Relaxed point defects in Mg7O6F2 (P-3m1)

Each is one defect in a periodic cell, named by the atoms that it adds and removes. Nearby atoms may have rearranged, and its site needn't be the most stable one. Unless it was free, the lattice is the bulk crystal's, which may come from another functional.

Br in place of one O atom (BrF18Mg63O53, charge -1), loosely relaxed in r2SCAN+rVV10:
135
Lattice="8.9366 0 0 4.4683 7.7394 0 0 0 18.8763" pbc="T T T"
O 2.985 1.72 1.15
O 5.966 1.714 1.132
O 4.47 4.307 1.135
O 7.451 4.3 1.144
O 10.432 4.301 1.147
O 8.942 6.881 1.147
O 8.945 1.718 1.156
O 5.962 6.885 1.158
O 11.925 6.882 1.151
Mg 5.957 3.425 2.333
Mg 1.496 0.849 2.389
Mg 4.49 0.834 2.352
Mg 7.449 0.836 2.359
Mg 2.98 3.447 2.351
Mg 8.947 3.433 2.362
Mg 4.463 6.014 2.363
Mg 7.459 6.011 2.364
Mg 10.422 6.003 2.396
O 1.498 2.547 3.546
O 7.43 2.545 3.503
O 4.501 2.573 3.473
O 2.985 5.148 3.531
O 5.943 5.127 3.508
O 8.93 5.134 3.519
O 10.442 7.712 3.534
O 4.484 7.724 3.587
O 7.445 7.727 3.552
Mg 8.84 1.748 4.744
Mg 3.141 1.774 4.678
Mg 7.42 4.246 4.722
Mg 4.478 4.279 4.745
Mg 5.978 1.681 4.75
Mg 10.401 4.192 4.826
Mg 5.971 6.735 4.756
Mg 8.865 6.848 4.832
Mg 11.894 6.824 4.791
O 3.075 3.447 5.843
O 4.563 0.863 5.854
O 5.938 3.374 5.917
O 8.802 3.407 5.869
O 7.401 5.858 5.882
O 7.437 0.767 5.99
O 10.38 5.939 5.958
O 4.431 5.98 5.985
Br 1.631 0.92 6.385
Mg 4.349 2.455 7.135
Mg 7.418 2.509 7.131
Mg 2.889 4.968 7.146
Mg 5.933 5.049 7.1
Mg 8.866 5.04 7.077
Mg 10.301 7.676 7.126
Mg 13.177 7.519 7.401
F 5.89 1.642 8.103
F 4.422 4.19 8.092
F 7.405 4.223 8.112
F 10.326 4.182 8.15
F 8.924 6.72 8.181
F 11.69 6.675 8.182
F 8.646 1.548 8.341
F 5.803 6.574 8.28
F 3.12 1.673 8.542
Mg 7.396 7.487 8.942
Mg 10.177 2.519 9.137
F 1.691 0.14 10.318
F 8.692 3.783 10.499
F 7.578 6.108 10.635
F 4.43 0.825 10.684
F 7.383 0.898 10.677
F 5.959 3.508 10.684
F 3.108 3.634 10.69
F 4.458 6.08 10.707
F 10.439 6.1 10.725
Mg 9.014 0.16 11.501
Mg 4.49 2.642 11.615
Mg 7.5 2.654 11.563
Mg 5.978 5.234 11.606
Mg 5.973 0.059 11.677
Mg 8.97 5.245 11.681
Mg 11.945 5.273 11.671
Mg 2.984 0.075 11.797
Mg 10.468 2.693 11.795
O 5.955 1.779 12.839
O 7.461 4.38 12.849
O 3.018 1.788 12.903
O 8.923 1.803 12.918
O 4.491 4.371 12.873
O 10.436 4.386 12.883
O 5.982 6.945 12.863
O 8.95 6.942 12.89
O 11.922 6.951 12.869
Mg 7.459 0.918 14.036
Mg 5.971 3.497 14.029
Mg 4.484 6.09 14.033
Mg 1.479 0.915 14.082
Mg 4.494 0.927 14.08
Mg 3.015 3.509 14.075
Mg 8.927 3.501 14.074
Mg 7.452 6.064 14.072
Mg 10.446 6.084 14.076
O 2.988 0.044 15.26
O 8.947 0.043 15.261
O 5.969 0.052 15.259
O 4.485 2.629 15.264
O 7.446 2.631 15.26
O 10.439 2.631 15.261
O 5.971 5.209 15.255
O 8.945 5.207 15.262
O 11.928 5.208 15.26
Mg 11.93 6.916 16.449
Mg 2.987 1.755 16.455
Mg 5.97 1.762 16.454
Mg 8.942 1.756 16.451
Mg 4.485 4.339 16.45
Mg 7.45 4.332 16.456
Mg 10.435 4.334 16.457
Mg 5.965 6.914 16.454
Mg 8.944 6.915 16.458
O 1.495 0.884 17.643
O 4.476 0.883 17.639
O 7.458 0.883 17.639
O 2.986 3.464 17.639
O 5.966 3.466 17.644
O 8.943 3.461 17.644
O 4.477 6.047 17.642
O 7.453 6.044 17.644
O 10.435 6.044 17.641
Mg 0.009 0.014 18.849
Mg 2.984 0.015 18.849
Mg 5.967 0.009 18.844
Mg 1.498 2.589 18.849
Mg 4.473 2.592 18.842
Mg 7.455 2.589 18.845
Mg 5.962 5.175 18.847
Mg 8.944 5.172 18.848
Mg 11.922 5.174 18.844

Br in place of one O atom (BrF18Mg63O53, atomic moments summing to 0.4 μB), loosely relaxed in r2SCAN+rVV10:
135
Lattice="8.9366 0 0 4.4683 7.7394 0 0 0 18.8763" pbc="T T T"
O 5.972 1.721 1.133
O 4.475 4.314 1.132
O 7.455 4.306 1.144
O 10.437 4.306 1.15
O 8.946 6.889 1.149
O 2.988 1.727 1.151
O 8.949 1.724 1.16
O 5.966 6.891 1.159
O 11.929 6.891 1.152
Mg 5.966 3.449 2.339
Mg 1.502 0.872 2.397
Mg 4.495 0.861 2.358
Mg 7.456 0.861 2.368
Mg 2.989 3.47 2.358
Mg 8.952 3.457 2.369
Mg 4.468 6.035 2.366
Mg 7.466 6.031 2.368
Mg 10.429 6.026 2.402
O 5.981 0.012 3.545
O 4.512 2.614 3.485
O 7.441 2.584 3.524
O 2.995 5.186 3.547
O 5.95 5.163 3.521
O 8.938 5.167 3.534
O 0.025 0.022 3.605
O 2.983 0.024 3.565
O 1.506 2.581 3.568
Mg 3.15 1.83 4.688
Mg 7.431 4.3 4.742
Mg 5.99 1.739 4.755
Mg 8.857 1.803 4.763
Mg 4.492 4.334 4.758
Mg 10.413 4.251 4.834
Mg 5.981 6.782 4.758
Mg 8.878 6.91 4.831
Mg 11.907 6.886 4.796
O 4.576 0.935 5.869
O 3.084 3.516 5.876
O 8.825 3.471 5.913
O 7.406 5.923 5.903
O 7.456 0.843 6.024
O 5.951 3.449 5.956
O 10.391 6.016 5.969
O 4.448 6.057 6.028
Br 1.665 0.972 6.395
Mg 5.837 0.012 7.137
Mg 4.401 2.556 7.123
Mg 8.868 5.147 7.077
Mg 11.857 5.079 7.135
Mg 7.425 2.594 7.153
Mg 5.954 5.164 7.16
Mg 13.176 7.619 7.424
F 5.902 1.715 8.133
F 4.429 4.283 8.131
F 7.442 4.307 8.174
F 10.347 4.365 8.197
F 8.901 6.827 8.192
F 11.695 6.771 8.206
F 8.7 1.668 8.415
F 5.807 6.73 8.422
F 3.115 1.829 8.584
Mg 10.283 2.653 8.938
Mg 7.425 7.641 9.017
F 4.354 0.743 10.625
F 1.598 0.84 10.554
F 2.867 3.4 10.645
F 5.952 3.426 10.63
F 9.076 3.359 10.567
F 7.454 6.164 10.587
F 7.439 0.823 10.661
F 4.45 6.011 10.667
F 10.406 5.999 10.672
Mg 4.464 2.565 11.578
Mg 7.44 2.554 11.573
Mg 5.945 5.145 11.581
Mg 8.942 5.151 11.618
Mg 11.906 5.155 11.62
Mg 10.425 7.716 11.618
Mg 13.386 7.715 11.625
Mg 1.503 2.567 11.82
Mg 7.453 7.727 11.851
O 5.941 1.703 12.79
O 8.942 1.702 12.814
O 4.458 4.279 12.798
O 7.461 4.294 12.758
O 10.418 4.292 12.845
O 5.949 6.869 12.829
O 11.91 6.864 12.829
O 2.985 1.713 12.862
O 8.942 6.858 12.851
Mg 7.445 0.848 14.033
Mg 5.953 3.427 14.017
Mg 4.464 6.007 14.039
Mg 1.473 0.843 14.105
Mg 4.49 0.863 14.073
Mg 2.999 3.443 14.072
Mg 8.924 3.44 14.062
Mg 7.449 5.991 14.067
Mg 10.431 6.01 14.053
O 1.49 2.575 15.233
O 4.478 2.577 15.232
O 7.446 2.575 15.211
O 5.962 5.148 15.215
O 2.986 5.153 15.232
O 8.934 5.15 15.233
O 4.467 7.732 15.233
O 7.451 7.729 15.233
O 10.433 7.737 15.228
Mg 11.921 6.878 16.449
Mg 2.985 1.718 16.458
Mg 5.965 1.72 16.451
Mg 8.938 1.719 16.455
Mg 4.478 4.298 16.452
Mg 7.448 4.293 16.453
Mg 10.43 4.298 16.455
Mg 5.962 6.874 16.457
Mg 8.943 6.877 16.455
O 1.495 0.861 17.63
O 4.474 0.86 17.626
O 7.457 0.862 17.625
O 2.984 3.44 17.626
O 5.967 3.44 17.624
O 8.942 3.438 17.629
O 4.476 6.023 17.625
O 7.453 6.02 17.628
O 10.433 6.021 17.628
Mg 5.968 0.002 18.847
Mg 4.476 2.583 18.846
Mg 7.457 2.582 18.848
Mg 2.986 5.168 18.847
Mg 5.965 5.167 18.847
Mg 0.012 0.006 18.852
Mg 2.986 0.006 18.853
Mg 1.499 2.582 18.854
Mg 8.946 5.165 18.852

Br in place of one O atom (BrF38Mg133O113, charge +1), relaxed in r2SCAN+rVV10:
285
Lattice="10.4261 7.7394 0 -1.4894 12.8989 0 2.9789 0 18.8763" pbc="T T T"
Mg 0.001 0.001 0
Mg 1.49 2.579 -0.001
Mg 1.488 12.9 -0.001
O -0.003 1.722 1.226
O 1.49 4.302 1.211
O 4.471 4.304 1.209
O 0 6.874 1.213
O 2.979 6.876 1.213
O 5.96 6.882 1.214
O 8.934 6.878 1.212
O 1.491 9.455 1.21
O 4.464 9.461 1.214
O 7.442 9.46 1.21
O 0 12.036 1.226
O 2.98 12.038 1.211
O 5.952 12.042 1.213
O 8.934 12.042 1.21
O 1.492 14.62 1.226
O 4.471 14.62 1.21
O 7.447 14.619 1.21
O 5.962 17.201 1.214
O 8.935 17.195 1.21
Mg 1.489 0.86 2.427
Mg -0.001 3.462 2.393
Mg 2.98 3.462 2.393
Mg 1.491 6.015 2.418
Mg 4.472 6.023 2.409
Mg 7.45 6.023 2.418
Mg 0.001 8.582 2.404
Mg 2.979 8.594 2.409
Mg 5.953 8.602 2.409
Mg 8.917 8.589 2.393
Mg 1.508 11.167 2.393
Mg 4.463 11.18 2.418
Mg 7.431 11.187 2.404
Mg 2.997 13.748 2.393
Mg 5.958 13.764 2.41
Mg 8.932 13.758 2.409
Mg 4.482 16.348 2.404
Mg 7.45 16.336 2.41
Mg 8.918 18.907 2.393
O 1.489 2.585 3.646
O 2.984 5.149 3.636
O -0.004 5.151 3.637
O 5.965 5.168 3.625
O 1.492 7.728 3.625
O 4.468 7.74 3.624
O 7.453 7.749 3.636
O 10.421 7.737 3.646
O -0.001 10.266 3.608
O 2.967 10.32 3.636
O 5.946 10.323 3.625
O 8.89 10.346 3.608
O 1.493 12.896 3.646
O 4.462 12.907 3.637
O 7.439 12.904 3.625
O 3.024 15.505 3.609
O 5.965 15.483 3.625
O 8.936 15.47 3.625
O 7.457 18.06 3.637
Mg 3.148 1.818 4.731
Mg 10.256 9.558 4.73
Mg -0.001 11.843 4.731
Mg 4.492 4.335 4.838
Mg 0.003 6.88 4.826
Mg 2.979 6.877 4.823
Mg 5.959 6.882 4.823
Mg 1.508 9.421 4.837
Mg 4.464 9.46 4.822
Mg 7.404 9.462 4.837
Mg 5.956 12.037 4.826
Mg 8.914 12.076 4.837
Mg 4.51 14.62 4.837
Mg 7.446 14.619 4.826
Mg 5.956 17.201 4.826
Mg 8.915 17.161 4.837
Mg 1.489 4.291 4.868
Mg 8.944 6.885 4.869
Mg 2.97 12.043 4.869
O 1.488 6.031 6.045
O 4.474 6.029 6.038
O 7.437 6.014 6.045
O -0.003 8.6 6.042
O 2.983 8.589 6.038
O 5.945 8.601 6.038
O 4.477 11.174 6.045
O 7.448 11.181 6.042
O 5.972 13.756 6.043
O 8.931 13.774 6.043
O 4.468 16.337 6.043
O 7.436 16.327 6.043
O 2.984 3.462 6.1
O 8.914 8.594 6.1
O 1.505 11.163 6.1
O 10.42 11.203 6.1
O 3.001 13.753 6.101
O 8.919 18.901 6.1
Br 1.488 0.859 6.174
Mg 3.006 5.217 7.245
Mg 4.467 7.74 7.247
Mg 7.383 7.735 7.245
Mg 3.013 10.267 7.246
Mg 4.532 12.891 7.246
Mg 10.4 12.959 7.246
Mg 7.407 18.008 7.246
Mg 4.485 2.589 7.263
Mg 5.954 5.156 7.265
Mg 1.486 7.744 7.265
Mg -0.002 10.3 7.262
Mg 5.961 10.319 7.264
Mg 8.919 10.331 7.262
Mg 7.459 12.904 7.261
Mg 5.955 15.466 7.261
Mg 8.925 15.488 7.261
Mg 1.488 2.8 7.638
Mg 10.236 7.631 7.642
Mg 1.678 12.79 7.642
F 4.46 4.309 8.213
F 2.986 6.912 8.207
F 5.925 6.871 8.207
F 4.491 9.438 8.207
F 7.442 9.449 8.213
F 1.5 9.462 8.214
F 5.995 12.033 8.21
F 8.947 12.052 8.214
F 4.473 14.603 8.214
F 7.446 14.619 8.208
F 10.411 14.655 8.21
F 5.933 17.169 8.21
F 8.919 17.202 8.214
F 3.025 1.748 8.342
F 1.49 4.525 8.316
F 8.741 6.768 8.316
F 10.377 9.488 8.342
F 3.172 11.927 8.316
F -0.002 11.983 8.342
F 2.961 3.431 10.676
F 5.95 3.436 10.679
F 1.488 6.024 10.688
F 4.464 6.016 10.681
F 7.443 6.016 10.688
F 2.978 8.604 10.68
F 5.962 8.598 10.681
F 8.953 8.589 10.675
F 11.916 8.599 10.68
F 1.491 11.199 10.676
F 4.472 11.178 10.689
F 7.453 11.175 10.678
F 10.443 11.171 10.675
F 2.962 13.748 10.676
F 5.954 13.758 10.678
F 8.938 13.757 10.678
F 7.447 16.342 10.678
F 10.426 16.347 10.678
F 8.935 18.938 10.675
Mg 4.465 2.578 11.633
Mg 2.976 5.161 11.634
Mg 5.954 5.157 11.632
Mg 1.489 7.743 11.631
Mg 4.468 7.739 11.628
Mg 7.447 7.737 11.633
Mg 2.981 10.32 11.634
Mg 5.96 10.317 11.632
Mg 8.939 10.318 11.632
Mg 4.469 12.898 11.635
Mg 7.446 12.898 11.628
Mg 10.426 12.901 11.633
Mg 5.957 15.479 11.628
Mg 8.937 15.48 11.628
Mg 7.446 18.059 11.633
Mg 10.426 18.062 11.633
Mg 10.427 7.741 11.666
Mg 11.915 10.318 11.666
Mg 1.488 12.9 11.667
O 2.977 1.719 12.849
O 4.464 4.296 12.841
O 7.446 4.298 12.842
O 2.978 6.88 12.843
O 5.957 6.878 12.843
O 8.938 6.88 12.847
O 1.489 9.465 12.84
O 4.469 9.459 12.843
O 7.452 9.457 12.84
O 10.428 9.459 12.848
O 2.978 12.04 12.848
O 5.959 12.039 12.843
O 8.94 12.037 12.839
O 11.915 12.038 12.847
O 4.464 14.617 12.84
O 7.447 14.619 12.839
O 10.425 14.621 12.842
O 8.937 17.204 12.838
O 10.426 19.781 12.849
Mg 5.958 3.439 14.049
Mg 4.468 6.021 14.049
Mg 7.445 6.018 14.049
Mg 2.98 8.599 14.048
Mg 5.956 8.598 14.049
Mg 7.447 11.18 14.049
Mg 5.958 13.758 14.048
Mg 8.936 13.76 14.047
Mg 11.915 13.761 14.05
Mg 7.446 16.338 14.047
Mg 10.425 16.339 14.048
Mg 2.981 3.443 14.057
Mg 8.933 8.6 14.056
Mg 11.915 8.6 14.066
Mg 1.491 11.176 14.057
Mg 4.47 11.178 14.05
Mg 10.423 11.183 14.055
Mg 2.983 13.759 14.057
Mg 8.935 18.915 14.056
O 4.468 2.579 15.261
O 2.979 5.159 15.259
O 5.957 5.158 15.258
O 8.936 5.159 15.258
O 4.468 7.739 15.259
O 7.447 7.739 15.258
O 10.426 7.74 15.261
O 2.979 10.319 15.26
O 5.958 10.319 15.258
O 8.936 10.32 15.259
O 11.915 10.32 15.262
O 1.49 12.899 15.263
O 4.468 12.899 15.26
O 7.447 12.899 15.257
O 10.425 12.9 15.258
O 5.957 15.478 15.258
O 8.936 15.48 15.256
O 11.915 15.48 15.256
O 10.426 18.059 15.259
Mg 2.979 1.721 16.466
Mg 4.469 4.299 16.462
Mg 7.447 4.299 16.461
Mg 2.978 6.88 16.459
Mg 5.957 6.879 16.46
Mg 8.935 6.879 16.462
Mg 4.468 9.458 16.461
Mg 7.446 9.459 16.461
Mg 10.424 9.461 16.465
Mg 2.98 12.038 16.464
Mg 5.957 12.039 16.461
Mg 8.936 12.04 16.461
Mg 11.915 12.04 16.462
Mg 4.469 14.619 16.463
Mg 7.447 14.619 16.46
Mg 10.425 14.62 16.458
Mg 8.936 17.197 16.461
Mg 11.916 17.197 16.462
Mg 10.426 19.778 16.465
O 2.979 3.439 17.677
O 5.958 3.438 17.676
O 4.468 6.019 17.673
O 7.448 6.02 17.673
O 10.426 6.02 17.674
O 2.979 8.598 17.674
O 5.958 8.598 17.673
O 8.935 8.6 17.674
O 11.916 8.6 17.678
O 4.467 11.18 17.676
O 7.446 11.179 17.673
O 10.424 11.18 17.674
O 2.979 13.759 17.681
O 5.957 13.76 17.676
O 8.936 13.76 17.671
O 11.915 13.76 17.671
O 7.448 16.339 17.673
O 10.425 16.338 17.672
O 11.916 18.919 17.677
Mg 2.977 5.163 18.869
Mg 5.959 5.163 18.868
Mg 8.938 5.162 18.873
Mg 4.469 7.736 18.872
Mg 7.447 7.739 18.874
Mg 10.422 7.739 18.87
Mg 2.979 10.316 18.873
Mg 5.959 10.316 18.869
Mg 8.933 10.32 18.873
Mg 11.912 10.321 18.874
Mg 7.45 12.899 18.869
Mg 10.424 12.901 18.871
Mg 5.961 15.481 18.872
Mg 8.938 15.479 18.871
Mg 11.914 15.477 18.871
Mg 10.423 18.056 18.869

Br in place of one O atom (BrF18Mg63O53, charge +1), relaxed in HSE06:
135
Lattice="8.9366 0 0 4.4683 7.7394 0 0 0 18.8763" pbc="T T T"
O 2.979 1.719 1.198
O 5.957 1.716 1.18
O 8.935 1.719 1.198
O 4.464 4.3 1.179
O 7.45 4.3 1.179
O 10.425 4.304 1.191
O 5.956 6.877 1.199
O 8.941 6.875 1.19
O 11.909 6.875 1.19
Mg 4.483 0.846 2.35
Mg 7.43 0.846 2.349
Mg 2.975 3.459 2.349
Mg 8.939 3.459 2.349
Mg 4.448 6.011 2.349
Mg 7.466 6.011 2.349
Mg 1.489 0.859 2.381
Mg 5.957 3.439 2.353
Mg 10.425 6.019 2.395
O 5.957 0.009 3.615
O 4.501 2.598 3.574
O 7.413 2.599 3.575
O 10.425 2.585 3.607
O 5.957 5.12 3.574
O 2.986 5.153 3.615
O 8.926 5.153 3.615
O 7.451 7.734 3.606
O 13.398 7.735 3.605
Mg 3.134 1.808 4.676
Mg 8.781 1.808 4.677
Mg 5.957 6.699 4.676
Mg 5.956 1.716 4.803
Mg 4.465 4.3 4.801
Mg 7.447 4.299 4.802
Mg 10.425 4.286 4.819
Mg 8.924 6.887 4.819
Mg 11.926 6.886 4.82
O 5.956 3.439 6.006
O 10.425 6.019 6.007
Br 1.488 0.858 6.119
O 4.473 0.86 6.058
O 7.439 0.859 6.057
O 2.981 3.444 6.056
O 8.933 3.444 6.057
O 4.463 6.011 6.055
O 7.449 6.013 6.056
Mg 5.956 -0.001 7.195
Mg 4.477 2.585 7.231
Mg 7.435 2.586 7.229
Mg 5.957 5.149 7.229
Mg 8.935 5.16 7.196
Mg 11.914 5.16 7.195
Mg 10.423 2.759 7.595
Mg 7.601 7.649 7.602
Mg 13.246 7.65 7.602
F 5.957 1.708 8.177
F 4.458 4.305 8.176
F 7.455 4.305 8.177
F 3.022 1.746 8.307
F 8.887 1.747 8.309
F 10.425 4.462 8.278
F 5.954 6.824 8.31
F 9.077 6.797 8.28
F 11.77 6.796 8.28
F 7.458 0.85 10.683
F 1.489 0.859 10.684
F 4.457 0.851 10.683
F 2.966 3.433 10.683
F 5.956 3.438 10.68
F 8.949 3.432 10.683
F 4.466 6.033 10.684
F 7.448 6.033 10.683
F 10.426 6.019 10.707
Mg 4.467 2.578 11.639
Mg 7.446 2.578 11.639
Mg 5.957 5.159 11.639
Mg 8.937 5.159 11.645
Mg 11.914 5.159 11.646
Mg 10.426 7.737 11.646
Mg 0 0 11.671
Mg 2.977 -0.001 11.671
Mg 1.489 2.578 11.67
O 5.957 1.717 12.839
O 8.936 1.719 12.85
O 4.466 4.3 12.839
O 7.449 4.299 12.838
O 2.978 1.719 12.85
O 10.425 4.296 12.852
O 5.957 6.878 12.85
O 8.933 6.88 12.852
O 11.918 6.88 12.853
Mg 5.957 3.439 14.043
Mg 10.425 6.019 14.047
Mg 1.488 0.859 14.059
Mg 4.47 0.859 14.052
Mg 7.445 0.859 14.051
Mg 2.979 3.44 14.051
Mg 8.935 3.44 14.052
Mg 4.467 6.016 14.052
Mg 7.448 6.016 14.051
O 4.468 2.579 15.249
O 7.446 2.578 15.249
O 5.957 5.158 15.25
O 0.001 -0.001 15.253
O 2.977 -0.001 15.253
O 1.489 2.578 15.254
O 2.977 5.158 15.253
O 8.936 5.159 15.253
O 10.426 7.738 15.254
Mg 2.979 1.718 16.447
Mg 5.957 1.72 16.444
Mg 8.936 1.719 16.446
Mg 4.468 4.298 16.443
Mg 7.446 4.298 16.442
Mg 10.425 4.296 16.444
Mg 5.957 6.878 16.447
Mg 8.932 6.88 16.444
Mg 11.918 6.879 16.443
O 1.488 0.859 17.663
O 4.467 0.859 17.658
O 7.447 0.858 17.657
O 2.978 3.437 17.658
O 5.957 3.439 17.655
O 8.936 3.437 17.658
O 4.468 6.018 17.658
O 7.445 6.018 17.658
O 10.425 6.02 17.653
Mg 1.489 2.577 18.842
Mg 4.468 2.578 18.837
Mg 7.446 2.578 18.838
Mg 5.956 5.159 18.839
Mg 8.94 5.161 18.835
Mg 11.911 5.16 18.835
Mg 4.469 7.738 18.842
Mg 7.445 7.738 18.842
Mg 10.425 7.735 18.837

Br in place of one O atom (BrF18Mg63O53, atomic moments summing to 0.4 μB), relaxed in HSE06:
135
Lattice="8.9366 0 0 4.4683 7.7394 0 0 0 18.8763" pbc="T T T"
O 2.987 1.727 1.143
O 5.972 1.721 1.125
O 4.475 4.315 1.125
O 7.454 4.306 1.135
O 10.436 4.307 1.139
O 8.946 6.888 1.139
O 11.929 6.889 1.142
O 8.948 1.724 1.151
O 5.965 6.89 1.151
Mg 4.495 0.859 2.348
Mg 5.967 3.45 2.333
Mg 2.987 3.471 2.348
Mg 1.502 0.872 2.389
Mg 7.457 0.858 2.359
Mg 8.953 3.458 2.359
Mg 4.467 6.035 2.359
Mg 7.468 6.032 2.359
Mg 10.43 6.026 2.394
O 2.984 0.023 3.55
O 5.981 0.011 3.534
O 4.511 2.612 3.473
O 7.444 2.582 3.513
O 2.994 5.185 3.536
O 5.951 5.166 3.512
O 8.94 5.167 3.52
O 0.025 0.022 3.591
O 1.506 2.583 3.552
Mg 5.99 1.738 4.742
Mg 3.149 1.828 4.672
Mg 8.863 1.801 4.749
Mg 4.492 4.333 4.744
Mg 7.433 4.301 4.73
Mg 5.983 6.789 4.746
Mg 10.412 4.246 4.818
Mg 8.875 6.911 4.815
Mg 11.91 6.887 4.78
O 4.571 0.934 5.855
O 5.95 3.448 5.94
O 3.083 3.511 5.859
O 8.828 3.467 5.893
O 7.406 5.928 5.887
O 7.457 0.842 6.005
O 10.39 6.014 5.952
O 4.449 6.057 6.008
Br 1.678 0.979 6.395
Mg 5.838 0.013 7.112
Mg 4.398 2.554 7.103
Mg 7.43 2.593 7.128
Mg 8.866 5.14 7.051
Mg 11.859 5.075 7.109
Mg 5.955 5.167 7.132
Mg 13.182 7.623 7.399
F 5.904 1.714 8.107
F 4.431 4.283 8.106
F 7.439 4.307 8.146
F 10.348 4.346 8.17
F 8.899 6.826 8.174
F 11.701 6.771 8.176
F 8.708 1.677 8.39
F 5.817 6.734 8.397
F 3.11 1.815 8.576
Mg 10.285 2.649 8.951
Mg 7.427 7.63 9.018
F 1.589 0.832 10.585
F 9.059 3.377 10.588
F 7.457 6.15 10.602
F 4.369 0.749 10.65
F 7.438 0.825 10.688
F 2.875 3.408 10.667
F 5.95 3.425 10.656
F 4.451 6.011 10.692
F 10.41 6.002 10.698
Mg 4.461 2.565 11.605
Mg 7.44 2.556 11.599
Mg 5.944 5.144 11.607
Mg 8.944 5.153 11.644
Mg 11.907 5.156 11.648
Mg 10.426 7.717 11.645
Mg 13.389 7.717 11.65
Mg 1.499 2.567 11.832
Mg 7.45 7.728 11.862
O 5.941 1.703 12.81
O 8.935 1.703 12.838
O 4.459 4.281 12.817
O 7.46 4.297 12.773
O 5.95 6.865 12.85
O 2.987 1.713 12.882
O 10.418 4.296 12.866
O 8.941 6.858 12.869
O 11.91 6.866 12.851
Mg 5.952 3.429 14.032
Mg 1.473 0.844 14.115
Mg 7.442 0.849 14.054
Mg 4.489 0.862 14.091
Mg 2.997 3.444 14.087
Mg 8.924 3.44 14.076
Mg 4.464 6.006 14.057
Mg 7.448 5.992 14.083
Mg 10.43 6.012 14.074
O 1.489 2.576 15.243
O 4.477 2.578 15.241
O 7.444 2.578 15.221
O 5.962 5.147 15.226
O 2.985 5.154 15.244
O 8.933 5.151 15.245
O 4.467 7.732 15.243
O 7.449 7.73 15.244
O 10.43 7.738 15.243
Mg 2.983 1.718 16.465
Mg 5.964 1.722 16.46
Mg 8.937 1.719 16.462
Mg 4.478 4.298 16.459
Mg 7.446 4.294 16.461
Mg 10.429 4.296 16.463
Mg 5.961 6.874 16.463
Mg 8.94 6.878 16.464
Mg 11.921 6.879 16.458
O 1.494 0.86 17.629
O 4.473 0.862 17.626
O 7.456 0.863 17.624
O 2.984 3.44 17.625
O 5.965 3.441 17.625
O 8.94 3.438 17.629
O 4.477 6.023 17.625
O 7.45 6.02 17.629
O 10.432 6.02 17.627
Mg 5.968 0.002 18.844
Mg 4.475 2.584 18.845
Mg 7.457 2.582 18.847
Mg 2.986 5.168 18.845
Mg 5.964 5.168 18.846
Mg 8.945 5.165 18.85
Mg 0.011 0.007 18.85
Mg 2.984 0.007 18.852
Mg 1.498 2.581 18.852
